Relaxed point defects in Be2Sn2AsP3 (C2)

Each is one defect in a periodic cell, named by the atoms that it adds and removes. Nearby atoms may have rearranged, and its site needn't be the most stable one. Unless it was free, the lattice is the bulk crystal's, which may come from another functional.

Cl in place of one P atom (As6Be12ClP17Sn12, charge +2), loosely relaxed in r2SCAN:
48
Lattice="-3.7053 8.189 -4.8905 3.7053 8.189 4.8905 4.8292 0 -9.7912" pbc="T T T"
Be 1.762 8.114 -12.894
P 2.493 4.115 -11.266
Cl 2.5 9.569 -11.267
As 4.821 12.006 -9.789
Sn 2.973 2.78 -9.184
Sn 3.001 13.755 -9.186
Sn 3.067 8.062 -8.9
P 1.005 6.825 -8.324
P 1.088 12.366 -8.269
Be 5.496 5.473 -7.885
Be -0.657 8.199 -7.866
Be 5.482 10.913 -7.908
P 3.636 4.434 -7.39
P 3.626 9.899 -7.333
P 3.64 15.347 -7.332
Be 1.77 5.453 -6.77
Be 1.766 10.906 -6.777
P 0.069 4.126 -6.366
P 6.197 6.884 -6.375
P 0.074 9.591 -6.366
Sn 4.28 8.263 -5.486
Sn 4.269 13.688 -5.545
Sn 3.993 3.01 -5.402
As 2.412 1.071 -4.888
As 2.418 6.558 -4.898
As 2.416 12.005 -4.901
Sn 0.535 2.816 -4.262
Sn 0.559 8.258 -4.292
Sn 0.579 13.724 -4.286
P -1.351 6.84 -3.441
P 4.758 9.603 -3.417
Be 3.038 5.491 -2.995
Be 3.053 10.927 -3.007
P 1.215 4.421 -2.45
P 1.213 9.861 -2.463
P 1.207 15.332 -2.463
Be -0.648 5.431 -1.925
Be 5.49 8.191 -1.92
Be -0.534 11.012 -1.948
P 3.787 6.869 -1.476
Sn 1.866 2.806 -0.64
Sn 1.876 8.28 -0.627
Sn 1.849 13.718 -0.649
As 0.04 6.524 -0.05
As 0.016 1.104 -0.013
P 2.345 4.144 1.447
P 2.344 9.581 1.472
Be 3.083 8.19 2.992

Cl in place of one P atom (As6Be12ClP17Sn12, charge -2), relaxed in r2SCAN:
48
Lattice="-3.7053 8.189 -4.8905 3.7053 8.189 4.8905 4.8292 0 -9.7912" pbc="T T T"
Be 1.806 8.037 -13.072
Cl 2.976 9.5 -12.123
P 2.472 4.118 -11.235
As 4.718 6.603 -9.76
As 4.713 11.913 -9.811
Sn 2.686 8.393 -9.222
Sn 3.012 2.832 -9.108
Sn 2.928 13.712 -9.089
P 0.994 6.772 -8.141
Be 5.402 5.487 -7.906
Be 5.411 10.888 -7.856
Be -0.67 8.141 -7.837
P 3.625 4.388 -7.264
P 3.597 9.849 -7.278
P 3.703 15.368 -7.293
Be 1.78 5.37 -6.735
Be 1.79 10.955 -6.719
P 6.172 6.836 -6.335
P 0.078 9.583 -6.341
Sn 4.261 8.254 -5.501
Sn 4.608 2.73 -5.374
Sn 4.305 13.746 -5.422
As 2.44 6.508 -4.856
As 2.505 1.105 -4.831
As 2.436 12.028 -4.843
Sn 0.579 8.206 -4.284
Sn 0.585 13.775 -4.308
Sn 0.607 2.742 -4.234
P -1.337 6.705 -3.522
P 4.831 9.573 -3.413
P 4.694 4.216 -3.248
Be 3.149 10.882 -3.001
Be 3.033 5.523 -2.897
P 1.326 9.862 -2.504
P 1.193 4.417 -2.421
P 1.172 15.311 -2.419
Be -0.46 11.026 -2.106
Be -0.651 5.437 -1.851
Be 5.55 8.244 -1.829
P 3.772 6.963 -1.44
P 3.798 12.232 -1.439
Sn 1.814 13.58 -0.685
Sn 1.857 2.804 -0.624
Sn 1.773 8.267 -0.589
As -0.044 1.09 -0.11
P 2.354 4.23 1.41
P 2.308 9.598 1.478
Be 3.009 8.164 2.954

Cl in place of one P atom (As6Be12ClP17Sn12, charge -1, atomic moments summing to 0.6 μB), loosely relaxed in r2SCAN:
48
Lattice="-3.7053 8.189 -4.8905 3.7053 8.189 4.8905 4.8292 0 -9.7912" pbc="T T T"
Be 1.8 8.059 -13.074
Cl 2.872 9.577 -12.077
P 2.477 4.128 -11.228
As 4.666 6.661 -9.765
As 4.724 11.934 -9.81
Sn 3.013 2.82 -9.114
Sn 2.698 8.461 -9.149
Sn 2.938 13.727 -9.11
P 1.027 6.788 -8.181
Be 5.398 5.499 -7.895
Be 5.419 10.907 -7.856
Be -0.673 8.135 -7.824
P 3.687 15.376 -7.307
P 3.68 4.322 -7.224
P 3.604 9.889 -7.248
Be 1.817 5.376 -6.729
Be 1.786 10.968 -6.7
P 0.088 4.069 -6.336
P 6.171 6.853 -6.342
P 0.074 9.595 -6.346
Sn 4.265 8.263 -5.492
Sn 4.303 13.753 -5.448
Sn 4.476 2.65 -5.283
As 2.435 6.529 -4.865
As 2.411 1.074 -4.81
As 2.434 12.052 -4.838
Sn 0.569 8.224 -4.293
Sn 0.582 13.793 -4.318
Sn 0.561 2.777 -4.229
P -1.345 6.734 -3.516
P 4.815 9.588 -3.412
P 4.716 4.21 -3.27
Be 3.131 10.899 -3
Be 3.019 5.511 -2.928
P 1.297 9.873 -2.505
P 1.183 4.435 -2.421
P 1.17 15.316 -2.421
Be -0.478 11.047 -2.111
Be -0.665 5.463 -1.851
Be 5.518 8.235 -1.85
P 3.751 6.95 -1.467
Sn 1.812 13.606 -0.682
Sn 1.852 2.813 -0.634
Sn 1.766 8.281 -0.601
As -0.043 1.095 -0.124
P 2.346 4.256 1.388
P 2.292 9.603 1.471
Be 3.011 8.177 2.944

Cl in place of one P atom (As6Be12ClP17Sn12, charge +1, atomic moments summing to 0.6 μB), loosely relaxed in r2SCAN:
48
Lattice="-3.7053 8.189 -4.8905 3.7053 8.189 4.8905 4.8292 0 -9.7912" pbc="T T T"
Be 1.779 8.126 -12.974
Cl 2.551 9.721 -11.68
P 2.494 4.126 -11.253
As 4.758 6.596 -9.785
As 4.798 11.969 -9.8
Sn 2.988 2.785 -9.17
Sn 3.013 13.751 -9.167
Sn 2.876 8.247 -9.005
P 1.012 6.76 -8.228
P 1.097 12.36 -8.239
Be 5.463 5.49 -7.89
Be 5.467 10.905 -7.884
Be -0.65 8.144 -7.829
P 3.661 4.386 -7.334
P 3.64 9.889 -7.27
P 3.67 15.358 -7.32
Be 1.791 5.392 -6.721
Be 1.794 10.917 -6.735
P 6.191 6.87 -6.361
P 0.084 9.586 -6.358
Sn 4.283 8.259 -5.483
Sn 4.287 13.712 -5.497
Sn 4.099 2.91 -5.375
As 2.433 6.545 -4.88
As 2.425 12.021 -4.871
As 2.422 1.035 -4.846
Sn 0.569 8.241 -4.287
Sn 0.594 13.755 -4.303
Sn 0.541 2.795 -4.231
P -1.352 6.817 -3.458
P 4.783 9.597 -3.408
Be 3.041 5.485 -2.982
Be 3.076 10.904 -2.997
P 1.228 9.867 -2.476
P 1.211 4.427 -2.434
P 1.196 15.32 -2.441
Be -0.533 11.039 -2.033
Be -0.649 5.458 -1.881
Be 5.505 8.2 -1.904
P 3.777 6.891 -1.483
P 3.78 12.271 -1.448
Sn 1.866 2.806 -0.639
Sn 1.813 8.263 -0.622
Sn 1.842 13.675 -0.648
As -0.005 1.099 -0.081
P 2.357 4.21 1.397
P 2.327 9.569 1.465
Be 3.057 8.177 2.966

Cl in place of one P atom (As16Be32ClP47Sn32), relaxed in r2SCAN:
128
Lattice="4.8292 10.9186 -9.7912 -4.8292 10.9186 9.7912 14.6545 0 -4.9058" pbc="T T T"
Be 16.441 10.912 -11.695
P 14.752 9.564 -11.272
Sn 12.825 10.976 -10.446
As 17.072 6.571 -9.823
As 10.985 9.266 -9.814
As 17.008 11.943 -9.747
Sn 15.207 8.249 -9.162
Sn 9.124 10.965 -9.229
Sn 15.23 13.719 -9.181
P 7.205 9.507 -8.444
P 13.308 12.311 -8.355
P 13.271 6.86 -8.323
Be 5.507 10.806 -8.205
Be 11.562 8.199 -7.884
Be 11.641 13.654 -7.941
P 15.842 4.423 -7.394
P 3.669 9.908 -7.365
P 9.83 12.597 -7.437
P 15.84 15.33 -7.351
P 9.707 7.178 -7.304
P 15.782 9.84 -7.302
Cl 6.51 12.338 -7.118
Be 8.074 13.758 -7.023
Be 14.004 5.452 -6.782
Be 7.85 8.229 -6.769
Be 13.96 10.918 -6.773
Be 13.995 16.379 -6.807
P 6.181 6.865 -6.368
P 12.252 9.602 -6.35
P 12.312 15.038 -6.385
P 12.332 4.111 -6.309
Sn 10.364 16.418 -5.559
Sn 10.393 5.529 -5.518
Sn 4.27 8.28 -5.518
Sn 10.298 11.002 -5.536
Sn 4.402 13.46 -5.228
As 14.641 1.089 -5.063
As 8.496 14.688 -4.956
As 8.546 3.824 -4.897
As 14.63 6.513 -4.862
As 8.297 9.488 -4.906
As 14.647 12.012 -4.895
As 14.657 17.462 -4.918
Sn 6.685 5.528 -4.289
Sn 12.782 8.25 -4.283
Sn 12.787 13.712 -4.288
Sn 6.668 16.42 -4.276
Sn 12.818 19.181 -4.294
Sn 12.85 2.771 -4.217
Sn 6.357 11.269 -4.224
P 4.75 4.135 -3.454
P 10.847 12.327 -3.454
P 10.874 17.772 -3.474
P 10.883 1.391 -3.439
P 10.859 6.859 -3.423
P 4.677 9.575 -3.386
P 4.746 15.078 -3.329
Be 9.11 8.25 -3.058
Be 9.177 2.725 -3.005
Be 3.042 5.47 -3.026
Be 9.143 13.657 -3.007
Be 3.032 16.38 -2.981
Be 9.171 19.095 -3.005
Be 2.964 10.878 -2.933
P 7.325 1.677 -2.466
P 7.303 7.158 -2.478
P 13.423 9.866 -2.465
P 13.422 15.334 -2.472
P 7.325 18.04 -2.468
P 7.302 12.666 -2.372
Be 5.484 2.733 -1.917
Be 11.671 5.396 -1.891
Be 5.468 8.195 -1.893
Be 11.581 10.923 -1.918
Be 11.585 16.388 -1.915
Be 5.489 19.1 -1.914
Be 5.468 13.693 -1.783
P 3.791 1.394 -1.507
P 9.932 4.116 -1.487
P 3.769 6.879 -1.509
P 9.882 9.595 -1.51
P 9.887 15.064 -1.494
P 3.804 17.756 -1.48
P 3.764 12.313 -1.447
Sn 1.866 2.804 -0.689
Sn 8 5.533 -0.678
Sn 7.956 10.982 -0.655
Sn 1.853 19.127 -0.721
Sn 1.822 8.22 -0.6
Sn 1.838 13.717 -0.621
Sn 7.96 16.445 -0.622
As 6.161 3.833 -0.037
As 6.122 9.278 0
As 12.24 12.012 -0.028
As 6.117 14.774 0.09
Sn 4.328 5.572 0.55
Sn 10.394 8.238 0.558
Sn 4.263 10.977 0.632
Sn 10.38 13.716 0.584
Sn 4.253 16.479 0.66
P 2.39 4.214 1.352
P 8.462 6.858 1.426
P 8.443 12.326 1.42
P 2.329 9.581 1.469
P 2.325 15.057 1.466
Be 0.632 5.417 1.941
Be 6.753 8.182 1.892
Be 0.621 10.916 1.903
Be 6.754 13.648 1.949
Be 0.617 16.385 1.899
P 4.902 7.141 2.427
P 11.015 9.855 2.376
P 4.895 12.596 2.452
P -1.082 4.217 2.616
Be 9.161 10.904 2.901
Be 3.059 8.181 3.005
Be 3.055 13.651 3.005
P 1.368 6.845 3.432
P 7.487 9.583 3.405
P 1.363 12.314 3.422
Sn -0.563 8.246 4.253
Sn 5.562 10.978 4.262
Sn -0.569 13.715 4.251
As -2.39 6.53 4.894
As 3.719 9.272 4.895
Sn 1.862 10.98 5.506
P -0.074 9.584 6.339
Be -1.785 10.914 6.767

Cl in place of one P atom (As6Be12ClP17Sn12, charge +2), loosely relaxed in HSE06:
48
Lattice="-3.7053 8.189 -4.8905 3.7053 8.189 4.8905 4.8292 0 -9.7912" pbc="T T T"
Be 1.759 8.113 -12.895
P 2.494 4.112 -11.263
Cl 2.49 9.568 -11.24
As 4.825 12.006 -9.791
Sn 2.982 2.774 -9.184
Sn 3.017 13.75 -9.19
Sn 3.082 8.046 -8.876
P 0.995 6.822 -8.329
P 1.094 12.368 -8.27
Be 5.496 5.477 -7.885
Be -0.658 8.208 -7.863
Be 5.487 10.914 -7.911
P 3.635 4.436 -7.398
P 3.629 9.904 -7.329
P 3.636 15.345 -7.34
Be 1.77 5.457 -6.771
Be 1.767 10.908 -6.772
P 0.072 4.127 -6.364
P 6.199 6.884 -6.371
P 0.076 9.591 -6.353
Sn 4.27 13.689 -5.558
Sn 4.275 8.254 -5.495
Sn 3.965 3.017 -5.401
As 2.398 1.065 -4.889
As 2.414 6.56 -4.897
As 2.417 12.008 -4.897
Sn 0.535 2.821 -4.259
Sn 0.564 8.254 -4.274
Sn 0.577 13.724 -4.28
P -1.356 6.838 -3.449
P 4.758 9.604 -3.43
Be 3.039 5.492 -2.995
Be 3.056 10.928 -3.007
P 1.213 9.869 -2.462
P 1.211 15.333 -2.463
P 1.217 4.423 -2.446
Be -0.533 11.02 -1.95
Be -0.649 5.433 -1.928
Be 5.487 8.193 -1.928
P 3.791 6.867 -1.472
Sn 1.844 13.711 -0.654
Sn 1.857 2.803 -0.637
Sn 1.881 8.282 -0.637
As 0.052 6.523 -0.056
As 0.018 1.101 -0.015
P 2.342 4.146 1.441
P 2.346 9.577 1.466
Be 3.085 8.189 2.99

Cl in place of one P atom (As6Be12ClP17Sn12, charge +1, atomic moments summing to 0.6 μB), relaxed in HSE06:
48
Lattice="-3.7053 8.189 -4.8905 3.7053 8.189 4.8905 4.8292 0 -9.7912" pbc="T T T"
Be 1.773 8.146 -12.949
Cl 2.461 9.789 -11.635
P 2.492 4.124 -11.257
As 4.79 6.568 -9.783
As 4.813 11.976 -9.801
Sn 2.978 2.779 -9.182
Sn 3.024 13.742 -9.168
Sn 2.905 8.208 -9.014
P 1.109 12.349 -8.256
P 1.011 6.766 -8.232
Be 5.486 5.489 -7.893
Be 5.468 10.898 -7.889
Be -0.64 8.155 -7.834
P 3.646 4.416 -7.374
P 3.645 9.867 -7.28
P 3.669 15.349 -7.322
Be 1.778 5.408 -6.727
Be 1.803 10.901 -6.745
P 6.198 6.866 -6.352
P 0.078 4.084 -6.333
P 0.085 9.587 -6.35
Sn 4.284 8.25 -5.482
Sn 4.292 13.713 -5.495
Sn 4.028 2.973 -5.394
As 2.433 1.042 -4.858
As 2.429 6.546 -4.876
As 2.428 12.02 -4.885
Sn 0.568 8.243 -4.281
Sn 0.599 13.754 -4.304
Sn 0.536 2.782 -4.23
P -1.356 6.831 -3.448
P 4.775 9.599 -3.406
Be 3.045 5.481 -2.981
Be 3.063 10.91 -2.997
P 1.218 9.862 -2.466
P 1.213 4.415 -2.438
P 1.209 15.321 -2.444
Be -0.549 11.024 -2.014
Be -0.645 5.456 -1.881
Be 5.509 8.2 -1.91
P 3.786 6.892 -1.48
Sn 1.869 2.803 -0.634
Sn 1.826 8.254 -0.626
Sn 1.852 13.682 -0.643
As -0.002 1.096 -0.072
P 2.369 4.197 1.407
P 2.329 9.555 1.467
Be 3.068 8.171 2.974

Cl in place of one P atom (As6Be12ClP17Sn12), loosely relaxed in HSE06:
48
Lattice="-3.7053 8.189 -4.8905 3.7053 8.189 4.8905 4.8292 0 -9.7912" pbc="T T T"
Be 1.795 8.07 -13.071
Cl 2.821 9.597 -12.007
P 2.493 4.126 -11.22
As 4.606 6.733 -9.779
As 4.754 11.95 -9.818
Sn 3.023 2.793 -9.118
Sn 2.672 8.513 -9.069
Sn 2.966 13.731 -9.144
P 1.047 6.778 -8.212
Be 5.39 5.504 -7.888
Be 5.444 10.917 -7.868
Be -0.67 8.123 -7.816
P 3.676 15.366 -7.325
P 3.745 4.237 -7.179
P 3.621 9.923 -7.231
Be 1.859 5.358 -6.715
Be 1.793 10.973 -6.684
P 6.174 6.862 -6.353
P 0.082 9.594 -6.351
P 0.097 4.076 -6.343
Sn 4.275 8.262 -5.488
Sn 4.306 13.742 -5.482
Sn 4.402 2.576 -5.201
As 2.441 6.537 -4.871
As 2.359 1.039 -4.802
As 2.437 12.064 -4.834
Sn 0.566 8.228 -4.297
Sn 0.581 13.793 -4.319
Sn 0.535 2.8 -4.224
P -1.347 6.75 -3.518
P 4.808 9.59 -3.416
P 4.756 4.194 -3.3
Be 3.02 5.491 -2.957
Be 3.125 10.901 -3.002
P 1.283 9.876 -2.512
P 1.183 4.441 -2.417
P 1.173 15.311 -2.424
Be -0.494 11.059 -2.111
Be -0.676 5.483 -1.855
Be 5.5 8.216 -1.872
P 3.744 6.922 -1.482
Sn 1.831 13.62 -0.686
Sn 1.86 2.81 -0.643
Sn 1.774 8.286 -0.619
As -0.026 1.095 -0.13
P 2.334 4.264 1.366
P 2.296 9.594 1.462
Be 3.021 8.179 2.943

Cl in place of one P atom (As6Be12ClP17Sn12, charge -1, atomic moments summing to 0.6 μB), loosely relaxed in HSE06:
48
Lattice="-3.7053 8.189 -4.8905 3.7053 8.189 4.8905 4.8292 0 -9.7912" pbc="T T T"
Be 1.798 8.061 -13.073
Cl 2.88 9.573 -12.081
P 2.477 4.13 -11.22
As 4.658 6.664 -9.758
As 4.721 11.934 -9.807
Sn 2.689 8.472 -9.173
Sn 3.018 2.818 -9.109
Sn 2.945 13.719 -9.115
P 1.034 6.792 -8.185
Be 5.398 5.498 -7.896
Be 5.416 10.91 -7.852
Be -0.671 8.136 -7.829
P 3.6 9.884 -7.256
P 3.682 15.371 -7.313
P 3.681 4.325 -7.219
Be 1.817 5.378 -6.731
Be 1.787 10.971 -6.709
P 0.088 4.07 -6.331
P 6.167 6.852 -6.338
P 0.079 9.594 -6.348
Sn 4.265 8.267 -5.488
Sn 4.296 13.756 -5.455
Sn 4.503 2.647 -5.303
As 2.432 6.534 -4.866
As 2.419 1.083 -4.81
As 2.435 12.049 -4.843
Sn 0.562 8.235 -4.282
Sn 0.591 13.79 -4.311
Sn 0.555 2.771 -4.223
P -1.346 6.734 -3.518
P 4.817 9.59 -3.408
P 4.712 4.208 -3.286
Be 3.132 10.902 -3
Be 3.018 5.51 -2.931
P 1.301 9.876 -2.499
P 1.182 4.43 -2.415
P 1.171 15.32 -2.418
Be -0.477 11.045 -2.107
Be -0.665 5.466 -1.848
Be 5.517 8.237 -1.845
P 3.752 6.945 -1.463
Sn 1.803 13.601 -0.684
Sn 1.853 2.803 -0.625
Sn 1.767 8.279 -0.601
As -0.047 1.095 -0.121
P 2.348 4.253 1.388
P 2.285 9.6 1.475
Be 3.009 8.176 2.95

Cl in place of one P atom (As6Be12ClP17Sn12, charge -2), loosely relaxed in HSE06:
48
Lattice="-3.7053 8.189 -4.8905 3.7053 8.189 4.8905 4.8292 0 -9.7912" pbc="T T T"
Be 1.807 8.041 -13.071
Cl 2.982 9.502 -12.129
P 2.467 4.121 -11.226
As 4.714 6.598 -9.755
As 4.705 11.919 -9.803
Sn 2.68 8.4 -9.25
Sn 3.011 2.83 -9.103
Sn 2.927 13.705 -9.084
P 1 6.777 -8.146
Be 5.408 5.486 -7.904
Be -0.673 8.136 -7.842
Be 5.405 10.89 -7.85
P 3.623 4.399 -7.264
P 3.59 9.846 -7.287
P 3.703 15.365 -7.296
Be 1.778 5.378 -6.735
Be 1.788 10.958 -6.724
P 0.08 9.582 -6.351
P 6.171 6.831 -6.324
Sn 4.264 8.263 -5.504
Sn 4.632 2.731 -5.406
Sn 4.298 13.755 -5.423
As 2.441 6.515 -4.856
As 2.521 1.108 -4.832
As 2.443 12.026 -4.846
Sn 0.568 8.223 -4.286
Sn 0.597 13.772 -4.307
Sn 0.611 2.728 -4.233
P -1.334 6.707 -3.52
P 4.828 9.569 -3.407
P 4.689 4.207 -3.267
Be 3.147 10.883 -2.998
Be 3.03 5.513 -2.902
P 1.327 9.859 -2.497
P 1.191 4.406 -2.417
P 1.166 15.312 -2.417
Be -0.456 11.024 -2.099
Be -0.651 5.434 -1.847
Be 5.549 8.241 -1.822
P 3.767 6.957 -1.443
P 3.798 12.234 -1.433
Sn 1.807 13.58 -0.689
Sn 1.867 2.792 -0.615
Sn 1.775 8.269 -0.579
As -0.05 1.095 -0.106
P 2.361 4.227 1.413
P 2.305 9.602 1.486
Be 3.005 8.165 2.963
